Relaxed surfaces of MgPt2Si (P63/mmc)

Miller indices refer to the conventional cell with roughly a = 4.2 Å, c = 8.0 Å. A slab's termination, or an adsorbate's site, needn't be the most stable one. Unless it was free, the lattice is the bulk crystal's, which may come from another functional.

A (0001) slab (4 Mg, 8 Pt and 4 Si atoms), relaxed in r2SCAN with the first 8 atoms held:
16
Lattice="4.0785 0 0 -2.0392 3.5321 0 0 0 30.5403" pbc="T T F"
Mg 0 2.355 11.571
Pt 2.039 1.177 12.993
Si 0 0 13.776
Pt 0 2.355 14.559
Mg 2.039 1.177 15.981
Pt 0 2.355 17.403
Si 0 0 18.187
Pt 2.039 1.177 18.97
Mg 2.039 1.177 7.266
Pt 0 2.355 8.532
Si 0 0 9.3
Pt 2.039 1.177 10.166
Mg 0 2.355 20.375
Pt 2.039 1.177 21.82
Si 0 0 22.613
Pt 0 2.355 23.221

A (10-16) slab (16 Mg, 32 Pt and 16 Si atoms), relaxed in r2SCAN:
64
Lattice="4.0785 0 0 0 22.955 0 0 0 24.3624" pbc="T T F"
Pt 2.039 2.041 7.281
Mg 2.039 9.635 7.394
Pt 2.039 17.189 7.444
Si 0 3.389 7.507
Si 2.039 14.929 7.728
Mg 2.039 20.061 7.7
Pt 2.039 12.453 7.819
Pt 2.039 4.667 7.869
Mg 0 6.457 8.433
Si 0 11.502 8.633
Pt 0 14.117 8.568
Pt 0 21.675 8.552
Si 2.039 0.084 8.664
Pt 0 9.095 8.92
Pt 0 1.443 9.035
Mg 0 16.808 8.995
Pt 2.039 18.477 9.872
Mg 2.039 3.073 9.962
Pt 2.039 10.792 10.029
Si 2.039 8.344 10.15
Si 0 19.848 10.118
Pt 2.039 5.87 10.309
Mg 2.039 13.515 10.44
Pt 2.039 21.245 10.438
Pt 0 15.166 11.223
Pt 0 7.558 11.292
Mg 0 22.856 11.311
Si 0 5.065 11.441
Si 2.039 16.592 11.576
Pt 0 2.604 11.676
Mg 0 10.275 11.735
Pt 0 17.95 11.721
Pt 2.039 11.914 12.642
Mg 2.039 19.589 12.627
Pt 2.039 4.305 12.686
Si 0 13.272 12.786
Si 2.039 1.844 12.922
Mg 2.039 7.007 13.052
Pt 2.039 14.697 13.139
Pt 2.039 22.306 13.071
Pt 0 8.619 13.925
Mg 0 16.349 13.922
Pt 0 1.038 14.054
Si 2.039 10.016 14.245
Si 0 21.52 14.213
Pt 0 19.072 14.333
Mg 0 3.836 14.4
Pt 0 11.387 14.49
Pt 2.039 5.466 15.328
Mg 2.039 13.056 15.368
Pt 2.039 20.769 15.442
Si 0 6.825 15.698
Si 2.039 18.362 15.729
Pt 2.039 8.189 15.811
Pt 2.039 15.747 15.794
Mg 2.039 0.452 15.93
Pt 0 2.242 16.493
Pt 0 17.411 16.543
Si 0 14.934 16.634
Mg 0 9.803 16.662
Si 2.039 3.519 16.856
Pt 0 12.675 16.918
Mg 0 20.229 16.968
Pt 0 4.868 17.081
